Relaxed structures: P-421c Pd4S(110) on Fm-3m RbF(100)

3 cells of Pd4S(110) on 8 of RbF(100), with [001] along [001]; the film is strained by +2.6% and −0.2% in the plane and −1.1% along its normal. The learned potential PET-MAD placed the film on the substrate, for up to three pairs of terminations. DFT then relaxed up to 6 Å on each side of the interface, with the rest of the substrate held and the rest of the film rigid, and the same atoms of each slab alone.

The interface (56 F, 96 Pd, 56 Rb and 24 S atoms), relaxed in r2SCAN+rVV10:
232
Lattice="3.9514 3.9514 0 -15.8057 15.8057 0 0 0 46.08" pbc="T T F"
Rb 0 0.001 6.921
Rb -3.951 3.952 6.921
Rb 0 3.952 6.921
Rb -7.903 7.904 6.921
Rb -3.951 7.904 6.921
Rb -11.854 11.855 6.921
Rb -7.903 11.855 6.921
Rb -11.854 15.806 6.921
F 1.975 1.975 6.974
F -1.976 5.926 6.974
F 1.975 5.926 6.974
F -5.927 9.878 6.974
F -1.976 9.878 6.974
F -9.879 13.829 6.974
F -5.927 13.829 6.974
F -9.879 17.781 6.974
F 0.001 0.005 9.695
Rb -1.966 1.984 9.726
Rb 1.985 1.984 9.726
F -3.951 3.956 9.695
F 0.001 3.956 9.695
Rb -5.917 5.936 9.726
Rb -1.966 5.936 9.726
F -7.902 7.907 9.695
F -3.951 7.907 9.695
Rb -9.869 9.887 9.726
Rb -5.917 9.887 9.726
F -11.854 11.859 9.695
F -7.902 11.859 9.695
Rb -13.82 13.839 9.726
Rb -9.869 13.839 9.726
F -11.854 15.81 9.695
Rb 0 0 12.521
F -1.976 1.976 12.521
F 1.976 1.976 12.521
Rb -3.951 3.951 12.521
Rb 0 3.951 12.521
F -5.927 5.927 12.521
F -1.976 5.927 12.521
Rb -7.903 7.903 12.521
Rb -3.951 7.903 12.521
F -9.879 9.879 12.521
F -5.927 9.879 12.521
Rb -11.854 11.854 12.521
Rb -7.903 11.854 12.521
F -13.83 13.83 12.521
F -9.879 13.83 12.521
Rb -11.854 15.806 12.521
F 0 0 15.315
Rb -1.976 1.976 15.315
Rb 1.976 1.976 15.315
F -3.951 3.951 15.315
F 0 3.951 15.315
Rb -5.927 5.927 15.315
Rb -1.976 5.927 15.315
F -7.903 7.903 15.315
F -3.951 7.903 15.315
Rb -9.879 9.879 15.315
Rb -5.927 9.879 15.315
F -11.854 11.854 15.315
F -7.903 11.854 15.315
Rb -13.83 13.83 15.315
Rb -9.879 13.83 15.315
F -11.854 15.806 15.315
Rb 0 0 18.109
F -1.976 1.976 18.109
F 1.976 1.976 18.109
Rb -3.951 3.951 18.109
Rb 0 3.951 18.109
F -5.927 5.927 18.109
F -1.976 5.927 18.109
Rb -7.903 7.903 18.109
Rb -3.951 7.903 18.109
F -9.879 9.879 18.109
F -5.927 9.879 18.109
Rb -11.854 11.854 18.109
Rb -7.903 11.854 18.109
F -13.83 13.83 18.109
F -9.879 13.83 18.109
Rb -11.854 15.806 18.109
Rb -5.959 13.82 20.841
Rb -13.809 17.749 20.842
Rb -1.949 1.969 20.95
F -0.015 3.986 20.886
Rb -5.921 5.937 20.886
F -3.956 11.854 20.875
Rb -9.909 13.789 20.93
F -11.836 15.735 20.864
F -7.943 15.775 20.907
Rb -9.929 17.781 20.864
F -3.924 3.949 20.968
F 3.921 3.971 20.951
Rb -1.974 5.949 20.951
F -3.951 7.921 21.024
Rb -5.935 9.882 20.966
F -7.923 11.83 20.964
F -5.987 13.801 23.498
F -13.79 17.726 23.488
F -9.871 17.673 23.534
Rb 0.175 3.822 23.606
F -5.973 6.024 23.574
Rb -4.024 11.918 23.605
Rb -11.938 15.785 23.626
Rb -4.022 4.065 23.75
Rb -7.965 15.708 23.684
Rb -8.043 11.909 23.816
F -1.942 2.033 23.91
F -1.772 5.813 23.897
Rb -3.922 7.924 23.936
Rb -11.736 19.624 23.901
F -5.979 9.985 24.099
F -10.045 13.761 24.104
Pd 2.043 5.562 26.039
Pd -1.729 5.38 26.052
Pd -6.64 10.3 26.197
Pd -9.689 14.028 26.284
Pd -6.934 7.217 26.496
Pd -12.224 12.673 26.651
Pd -5.116 12.788 26.714
Pd -11.634 15.827 26.682
Pd 0.194 3.425 26.771
Pd 0.208 7.37 26.84
Pd -10.391 18.232 26.873
Pd -4.712 8.613 26.992
Pd -13.056 18.157 27.618
Pd 0.257 0.872 27.669
Pd -4.692 5.937 27.665
Pd -2.321 7.452 27.739
Pd -10.139 11.338 27.675
Pd -7.585 12.656 27.658
S 1.87 4.498 28.014
S -8.029 10.417 27.977
S -8.51 14.763 28.032
S -2.558 5.021 28.092
S -3.017 9.586 28.085
S -13.414 15.907 28.084
Pd -1.722 2.939 28.686
Pd -0.206 5.374 28.679
Pd -4.908 10.873 28.695
Pd -6.752 8.747 28.801
Pd -10.015 16.292 28.836
Pd -11.884 14.229 28.853
Pd 0.904 2.725 29.692
Pd -4.267 7.964 29.72
Pd -0.412 8.001 29.705
Pd -9.479 13.267 29.663
Pd -5.677 13.352 29.679
Pd -10.988 18.676 29.675
Pd -2.422 10.067 30.236
Pd -7.524 11.227 30.193
Pd -7.669 15.362 30.218
Pd -12.834 16.577 30.224
Pd 2.779 4.721 30.272
Pd -2.372 5.937 30.288
Pd -2.227 3.312 31.333
Pd 0.172 4.865 31.336
Pd -7.496 8.581 31.333
Pd -5.097 10.133 31.336
Pd -12.764 13.849 31.333
Pd -10.365 15.402 31.336
S -0.084 2.397 31.763
S -0.74 7.009 31.766
S -5.352 7.665 31.763
S -6.008 12.278 31.766
S -10.621 12.934 31.763
S -11.277 17.546 31.766
Pd 2.384 2.654 32.194
Pd -4.436 5.524 32.193
Pd -2.884 7.923 32.194
Pd -9.704 10.792 32.193
Pd -8.153 13.191 32.194
Pd -14.973 16.061 32.193
Pd 2.213 5.317 33.253
Pd -1.776 5.366 33.252
Pd -7.044 10.635 33.252
Pd -3.055 10.585 33.253
Pd -12.313 15.903 33.252
Pd -8.324 15.854 33.253
Pd 0.239 3.342 33.864
Pd 0.202 7.338 33.868
Pd -5.029 8.611 33.864
Pd -5.066 12.607 33.868
Pd -10.298 13.879 33.864
Pd -10.335 17.876 33.868
Pd 0.332 0.688 34.909
Pd -4.936 5.956 34.909
Pd -2.458 7.428 34.912
Pd -10.205 11.225 34.909
Pd -7.727 12.697 34.912
Pd -12.995 17.965 34.912
S 1.925 4.261 35.306
S -2.831 5.071 35.305
S -3.343 9.53 35.306
S -8.1 10.339 35.305
S -8.612 14.798 35.306
S -13.369 15.608 35.305
Pd -1.715 3.158 35.831
Pd 0.017 5.379 35.83
Pd -6.983 8.426 35.831
Pd -5.252 10.648 35.83
Pd -12.252 13.695 35.831
Pd -10.521 15.916 35.83
Pd 0.865 2.725 36.814
Pd -4.403 7.994 36.814
Pd -0.419 7.962 36.81
Pd -5.687 13.231 36.81
Pd -9.672 13.262 36.814
Pd -10.956 18.499 36.81
Pd 2.716 4.864 37.388
Pd -2.23 5.864 37.388
Pd -2.552 10.132 37.388
Pd -7.499 11.133 37.388
Pd -7.821 15.401 37.388
Pd -12.767 16.401 37.388
Pd -2.331 3.233 38.648
Pd 0.085 4.768 38.647
Pd -7.6 8.501 38.648
Pd -5.183 10.036 38.647
Pd -12.868 13.77 38.648
Pd -10.452 15.305 38.647
S -0.076 2.419 38.931
S -0.729 7.028 38.93
S -5.345 7.688 38.931
S -5.997 12.296 38.93
S -10.613 12.956 38.931
S -11.266 17.565 38.93
Pd 2.346 2.642 39.148
Pd -4.454 5.494 39.142
Pd -2.923 7.911 39.148
Pd -9.723 10.763 39.142
Pd -8.191 13.179 39.148
Pd -14.991 16.031 39.142

The strained slab of P-421c Pd4S(110) alone (96 Pd and 24 S atoms), relaxed in r2SCAN+rVV10:
120
Lattice="3.9514 3.9514 0 -15.8057 15.8057 0 0 0 25.92" pbc="T T F"
Pd -1.328 5.186 6.574
Pd 2.046 5.773 6.574
Pd -6.594 10.457 6.574
Pd -3.225 11.039 6.574
Pd -11.864 15.724 6.574
Pd -8.491 16.311 6.574
Pd 0.47 3.278 6.938
Pd 0.129 7.564 6.938
Pd -4.8 8.545 6.937
Pd -5.137 12.834 6.938
Pd -10.066 13.815 6.938
Pd -10.407 18.102 6.938
Pd 0.3 0.757 7.86
Pd -4.97 6.024 7.86
Pd -2.39 7.393 7.859
Pd -10.237 11.294 7.859
Pd -7.657 12.663 7.86
Pd -12.926 17.931 7.86
S 2.014 4.244 8.255
S -2.854 5.153 8.258
S -3.257 9.511 8.256
S -8.12 10.423 8.258
S -8.524 14.781 8.255
S -13.389 15.691 8.258
Pd -1.509 3.41 8.891
Pd 0.268 5.584 8.891
Pd -6.778 8.678 8.89
Pd -5.001 10.853 8.892
Pd -12.046 13.948 8.891
Pd -10.269 16.122 8.891
Pd 0.986 2.692 9.86
Pd -4.283 7.96 9.859
Pd -0.452 8.079 9.858
Pd -9.551 13.229 9.86
Pd -5.719 13.348 9.858
Pd -10.988 18.617 9.858
Pd 2.793 4.813 10.398
Pd -2.28 5.935 10.398
Pd -2.476 10.081 10.398
Pd -7.548 11.205 10.398
Pd -7.744 15.35 10.398
Pd -12.817 16.473 10.398
Pd -2.245 3.296 11.502
Pd 0.154 4.849 11.505
Pd -7.514 8.565 11.502
Pd -5.115 10.117 11.505
Pd -12.782 13.833 11.502
Pd -10.383 15.386 11.505
S -0.102 2.381 11.932
S -0.758 6.993 11.935
S -5.37 7.649 11.932
S -6.026 12.262 11.935
S -10.639 12.918 11.932
S -11.295 17.53 11.935
Pd 2.366 2.638 12.363
Pd -4.454 5.508 12.362
Pd -2.902 7.907 12.363
Pd -9.722 10.776 12.362
Pd -8.171 13.175 12.363
Pd -14.991 16.045 12.362
Pd 2.195 5.301 13.421
Pd -1.794 5.35 13.421
Pd -7.062 10.619 13.421
Pd -3.073 10.569 13.421
Pd -8.342 15.838 13.421
Pd -12.331 15.887 13.421
Pd 0.221 3.326 14.033
Pd 0.184 7.323 14.037
Pd -5.047 8.595 14.033
Pd -5.084 12.591 14.037
Pd -10.316 13.864 14.033
Pd -10.353 17.86 14.037
Pd 0.314 0.672 15.078
Pd -4.954 5.94 15.078
Pd -2.476 7.412 15.081
Pd -10.223 11.209 15.078
Pd -7.745 12.681 15.081
Pd -13.013 17.949 15.081
S 1.907 4.245 15.475
S -2.849 5.055 15.474
S -3.361 9.514 15.475
S -8.118 10.324 15.474
S -8.63 14.783 15.475
S -13.386 15.592 15.474
Pd -1.733 3.142 16
Pd -0.001 5.363 15.999
Pd -7.001 8.41 16
Pd -5.27 10.632 15.999
Pd -12.27 13.679 16
Pd -10.539 15.9 15.999
Pd 0.847 2.709 16.983
Pd -0.437 7.946 16.979
Pd -4.421 7.978 16.983
Pd -9.69 13.246 16.983
Pd -5.705 13.215 16.979
Pd -10.974 18.483 16.979
Pd 2.698 4.848 17.557
Pd -2.248 5.848 17.557
Pd -2.57 10.116 17.557
Pd -7.517 11.117 17.557
Pd -7.839 15.385 17.557
Pd -12.785 16.386 17.557
Pd -2.349 3.217 18.817
Pd 0.067 4.752 18.816
Pd -7.618 8.485 18.817
Pd -5.201 10.021 18.816
Pd -12.886 13.754 18.817
Pd -10.47 15.289 18.816
S -0.094 2.403 19.1
S -0.747 7.012 19.099
S -5.363 7.672 19.1
S -6.015 12.28 19.099
S -10.631 12.941 19.1
S -11.284 17.549 19.099
Pd 2.328 2.626 19.317
Pd -4.472 5.478 19.311
Pd -2.941 7.895 19.317
Pd -9.741 10.747 19.311
Pd -8.209 13.163 19.317
Pd -15.009 16.015 19.311

The interface (56 F, 96 Pd, 56 Rb and 24 S atoms), relaxed in r2SCAN+rVV10:
232
Lattice="3.9514 3.9514 0 -15.8057 15.8057 0 0 0 46.08" pbc="T T F"
Rb 0 0.001 6.78
F 1.975 1.975 6.833
Rb -3.951 3.952 6.78
Rb 0 3.952 6.78
F -1.976 5.926 6.833
F 1.975 5.926 6.833
Rb -7.903 7.904 6.78
Rb -3.951 7.904 6.78
F -5.927 9.878 6.833
F -1.976 9.878 6.833
Rb -11.854 11.855 6.78
Rb -7.903 11.855 6.78
F -9.879 13.829 6.833
F -5.927 13.829 6.833
Rb -11.854 15.806 6.78
F -9.879 17.781 6.833
F 0.001 0.005 9.555
Rb -1.966 1.984 9.585
Rb 1.985 1.984 9.585
F -3.951 3.956 9.555
F 0.001 3.956 9.555
Rb -5.917 5.936 9.585
Rb -1.966 5.936 9.585
F -7.902 7.907 9.555
F -3.951 7.907 9.555
Rb -9.869 9.887 9.585
Rb -5.917 9.887 9.585
F -11.854 11.859 9.555
F -7.902 11.859 9.555
Rb -13.82 13.839 9.585
Rb -9.869 13.839 9.585
F -11.854 15.81 9.555
Rb 0 0 12.38
F -1.976 1.976 12.38
F 1.976 1.976 12.38
Rb -3.951 3.951 12.38
Rb 0 3.951 12.38
F -5.927 5.927 12.38
F -1.976 5.927 12.38
Rb -7.903 7.903 12.38
Rb -3.951 7.903 12.38
F -9.879 9.879 12.38
F -5.927 9.879 12.38
Rb -11.854 11.854 12.38
Rb -7.903 11.854 12.38
F -13.83 13.83 12.38
F -9.879 13.83 12.38
Rb -11.854 15.806 12.38
F 0 0 15.174
Rb -1.976 1.976 15.174
Rb 1.976 1.976 15.174
F -3.951 3.951 15.174
F 0 3.951 15.174
Rb -5.927 5.927 15.174
Rb -1.976 5.927 15.174
F -7.903 7.903 15.174
F -3.951 7.903 15.174
Rb -9.879 9.879 15.174
Rb -5.927 9.879 15.174
F -11.854 11.854 15.174
F -7.903 11.854 15.174
Rb -13.83 13.83 15.174
Rb -9.879 13.83 15.174
F -11.854 15.806 15.174
Rb 0 0 17.968
F -1.976 1.976 17.968
F 1.976 1.976 17.968
Rb -3.951 3.951 17.968
Rb 0 3.951 17.968
F -5.927 5.927 17.968
F -1.976 5.927 17.968
Rb -7.903 7.903 17.968
Rb -3.951 7.903 17.968
F -9.879 9.879 17.968
F -5.927 9.879 17.968
Rb -11.854 11.854 17.968
Rb -7.903 11.854 17.968
F -13.83 13.83 17.968
F -9.879 13.83 17.968
Rb -11.854 15.806 17.968
F -0.004 3.935 20.731
F 3.94 3.94 20.729
Rb -1.967 5.892 20.744
Rb 1.962 5.921 20.748
Rb -13.832 17.761 20.749
Rb -9.912 17.78 20.745
F -3.979 7.884 20.763
F -0.045 7.921 20.83
Rb -5.987 9.848 20.761
Rb -1.993 9.849 20.804
F -7.975 11.83 20.815
F -3.969 11.779 20.816
Rb -9.906 13.805 20.803
Rb -5.955 13.763 20.762
F -11.834 15.751 20.831
F -7.919 15.77 20.764
F -1.989 5.913 23.44
F 2.003 5.886 23.448
F -9.885 17.754 23.442
F 1.945 1.992 23.453
Rb -0.011 3.958 23.506
Rb -3.936 7.811 23.499
F -5.954 9.743 23.467
F -6.052 13.791 23.471
Rb -7.984 15.809 23.502
Rb -11.838 19.735 23.501
Rb 0.072 7.807 23.705
Rb -7.936 11.7 23.654
Rb -4.091 11.809 23.658
Rb -11.941 15.862 23.709
F -1.985 9.843 24.004
F -9.897 13.804 24.005
Pd -2.127 9.869 26.287
Pd -9.844 13.636 26.286
Pd 0.757 3.134 26.546
Pd 3.18 4.663 26.549
Pd -4.61 8.465 26.526
Pd -7.294 15.102 26.521
S -1.633 2.949 26.787
S -2.31 7.531 26.781
S -6.916 8.219 26.827
S -7.543 12.797 26.826
S -12.181 13.452 26.781
S -12.811 18.08 26.787
Pd -1.47 5.333 27.139
Pd -10.428 18.245 27.135
Pd 0.112 7.679 27.193
Pd -6.706 10.61 27.173
Pd -5.152 13.008 27.173
Pd -12.034 15.874 27.198
Pd -3.957 6.481 28.231
Pd -9.277 15.757 28.229
Pd 1.23 5.259 28.318
Pd -3.954 10.544 28.254
Pd -9.169 11.81 28.252
Pd -14.453 16.992 28.318
Pd -2.007 8.506 28.835
Pd -11.206 13.756 28.837
Pd -0.753 3.239 28.921
Pd -5.987 8.534 28.947
Pd -7.227 13.728 28.945
Pd -12.521 18.96 28.921
Pd -1.833 5.82 29.919
Pd -8.655 8.666 29.941
Pd -7.096 11.059 29.943
Pd -13.893 13.928 29.915
Pd -3.404 3.426 29.951
Pd -12.335 16.31 29.955
S -4.28 5.567 30.349
S -10.195 15.432 30.347
S 0.295 4.881 30.374
S -4.937 10.164 30.354
S -9.546 10.827 30.355
S -14.829 16.059 30.375
Pd -1.166 1.178 30.81
Pd 1.223 2.74 30.809
Pd -6.427 6.448 30.801
Pd -4.012 8.005 30.788
Pd -11.706 11.749 30.789
Pd -9.312 13.285 30.8
Pd -1.344 3.838 31.84
Pd -1.381 7.839 31.84
Pd -6.613 9.107 31.84
Pd -6.65 13.108 31.84
Pd -11.881 14.375 31.84
Pd -11.918 18.376 31.84
Pd 0.633 5.815 32.452
Pd -3.355 5.86 32.456
Pd -8.624 11.129 32.456
Pd -4.635 11.084 32.452
Pd -13.892 16.397 32.456
Pd -9.904 16.352 32.452
Pd -0.751 0.752 33.514
Pd 0.801 3.151 33.511
Pd -6.02 6.021 33.514
Pd -4.467 8.419 33.511
Pd -11.288 11.289 33.514
Pd -9.736 13.688 33.511
S -1.663 2.896 33.944
S -2.324 7.504 33.941
S -6.931 8.165 33.944
S -7.592 12.773 33.941
S -12.2 13.434 33.944
S -12.861 18.041 33.941
Pd -3.807 3.81 34.372
Pd -1.407 5.362 34.371
Pd -9.076 9.079 34.372
Pd -6.676 10.631 34.371
Pd -14.344 14.347 34.372
Pd -11.944 15.899 34.371
Pd 1.225 5.354 35.492
Pd -3.818 6.444 35.49
Pd -4.044 10.622 35.492
Pd -9.087 11.712 35.49
Pd -9.312 15.891 35.492
Pd -14.356 16.981 35.49
Pd -0.562 3.187 36.005
Pd 3.235 3.339 36.004
Pd -5.83 8.455 36.005
Pd -2.034 8.607 36.004
Pd -11.099 13.724 36.005
Pd -7.302 13.876 36.004
Pd -3.059 3.945 36.97
Pd -1.275 6.112 36.972
Pd -8.327 9.213 36.97
Pd -6.543 11.38 36.972
Pd -13.596 14.482 36.97
Pd -11.812 16.649 36.972
S 0.451 4.752 37.624
S -4.423 5.667 37.621
S -4.817 10.02 37.624
S -9.692 10.935 37.621
S -10.086 15.289 37.624
S -14.96 16.204 37.621
Pd 1.304 2.637 38.026
Pd 2.691 5.21 38.029
Pd -3.964 7.905 38.026
Pd -2.578 10.478 38.029
Pd -9.233 13.174 38.026
Pd -7.846 15.747 38.029
Pd -1.1 3.797 38.943
Pd -1.431 8.07 38.945
Pd -6.368 9.066 38.943
Pd -6.7 13.339 38.945
Pd -11.637 14.334 38.943
Pd -11.968 18.608 38.945
Pd -2.862 5.715 39.27
Pd 0.5 6.32 39.266
Pd -8.13 10.983 39.27
Pd -4.769 11.588 39.266
Pd -13.399 16.252 39.27
Pd -10.037 16.857 39.266

The strained slab of P-421c Pd4S(110) alone (96 Pd and 24 S atoms), relaxed in r2SCAN+rVV10:
120
Lattice="3.9514 3.9514 0 -15.8057 15.8057 0 0 0 25.92" pbc="T T F"
Pd 0.757 3.174 6.559
Pd 3.221 4.659 6.56
Pd -4.518 8.438 6.558
Pd -2.053 9.922 6.561
Pd -9.787 13.704 6.561
Pd -7.319 15.192 6.557
S -1.606 2.958 6.836
S -2.266 7.561 6.838
S -6.884 8.219 6.836
S -7.539 12.827 6.835
S -12.148 13.492 6.838
S -12.798 18.102 6.837
Pd -1.46 5.35 7.238
Pd 0.129 7.71 7.234
Pd -6.747 10.604 7.229
Pd -5.154 12.963 7.228
Pd -11.996 15.889 7.238
Pd -10.406 18.253 7.238
Pd 1.273 5.273 8.343
Pd -3.902 6.491 8.342
Pd -4.007 10.543 8.345
Pd -9.166 11.752 8.345
Pd -9.265 15.805 8.342
Pd -14.438 17.033 8.343
Pd -0.712 3.244 8.969
Pd -5.979 8.507 8.965
Pd -1.98 8.46 8.967
Pd -7.249 13.73 8.965
Pd -11.251 13.777 8.969
Pd -12.515 18.998 8.969
Pd -3.37 3.423 10.001
Pd -1.799 5.803 10.003
Pd -8.64 8.695 9.996
Pd -7.062 11.069 9.998
Pd -13.906 13.96 10.001
Pd -12.335 16.342 10.005
S 0.336 4.899 10.416
S -4.274 5.558 10.419
S -4.939 10.159 10.421
S -9.549 10.822 10.423
S -10.202 15.434 10.416
S -14.807 16.096 10.417
Pd -1.147 1.196 10.872
Pd 1.245 2.756 10.871
Pd -6.419 6.463 10.869
Pd -4.024 8.02 10.869
Pd -11.689 11.732 10.871
Pd -9.294 13.29 10.868
Pd -1.336 3.843 11.901
Pd -1.373 7.844 11.901
Pd -6.604 9.112 11.901
Pd -6.641 13.113 11.901
Pd -11.873 14.38 11.901
Pd -11.91 18.381 11.901
Pd 0.642 5.82 12.513
Pd -3.346 5.865 12.517
Pd -8.615 11.134 12.517
Pd -4.627 11.089 12.513
Pd -13.883 16.402 12.517
Pd -9.895 16.357 12.513
Pd -0.743 0.757 13.575
Pd 0.81 3.156 13.572
Pd -6.011 6.026 13.575
Pd -4.459 8.424 13.572
Pd -11.28 11.294 13.575
Pd -9.727 13.693 13.572
S -1.654 2.902 14.005
S -2.315 7.509 14.002
S -6.923 8.17 14.005
S -7.584 12.778 14.002
S -12.191 13.439 14.005
S -12.852 18.046 14.002
Pd -3.799 3.815 14.433
Pd -1.399 5.367 14.432
Pd -9.067 9.084 14.433
Pd -6.667 10.636 14.432
Pd -14.336 14.352 14.433
Pd -11.936 15.904 14.432
Pd 1.234 5.359 15.553
Pd -3.81 6.449 15.552
Pd -4.035 10.627 15.553
Pd -9.078 11.717 15.552
Pd -9.303 15.896 15.553
Pd -14.347 16.986 15.552
Pd -0.553 3.192 16.066
Pd 3.244 3.344 16.065
Pd -5.822 8.46 16.066
Pd -2.025 8.612 16.065
Pd -11.09 13.729 16.066
Pd -7.294 13.881 16.065
Pd -3.05 3.95 17.031
Pd -1.266 6.117 17.034
Pd -8.318 9.218 17.031
Pd -6.535 11.385 17.034
Pd -13.587 14.487 17.031
Pd -11.803 16.654 17.034
S 0.46 4.757 17.686
S -4.414 5.672 17.683
S -4.809 10.025 17.686
S -9.683 10.94 17.683
S -10.077 15.294 17.686
S -14.951 16.209 17.683
Pd -1.252 1.264 18.09
Pd 1.313 2.642 18.088
Pd -6.521 6.532 18.09
Pd -3.955 7.91 18.088
Pd -11.789 11.801 18.09
Pd -9.224 13.179 18.088
Pd -1.091 3.802 19.004
Pd -1.423 8.075 19.006
Pd -6.36 9.071 19.004
Pd -6.691 13.344 19.006
Pd -11.628 14.339 19.004
Pd -11.96 18.613 19.006
Pd -2.853 5.72 19.331
Pd 0.509 6.325 19.327
Pd -8.122 10.989 19.331
Pd -4.76 11.593 19.327
Pd -13.39 16.257 19.331
Pd -10.029 16.862 19.327
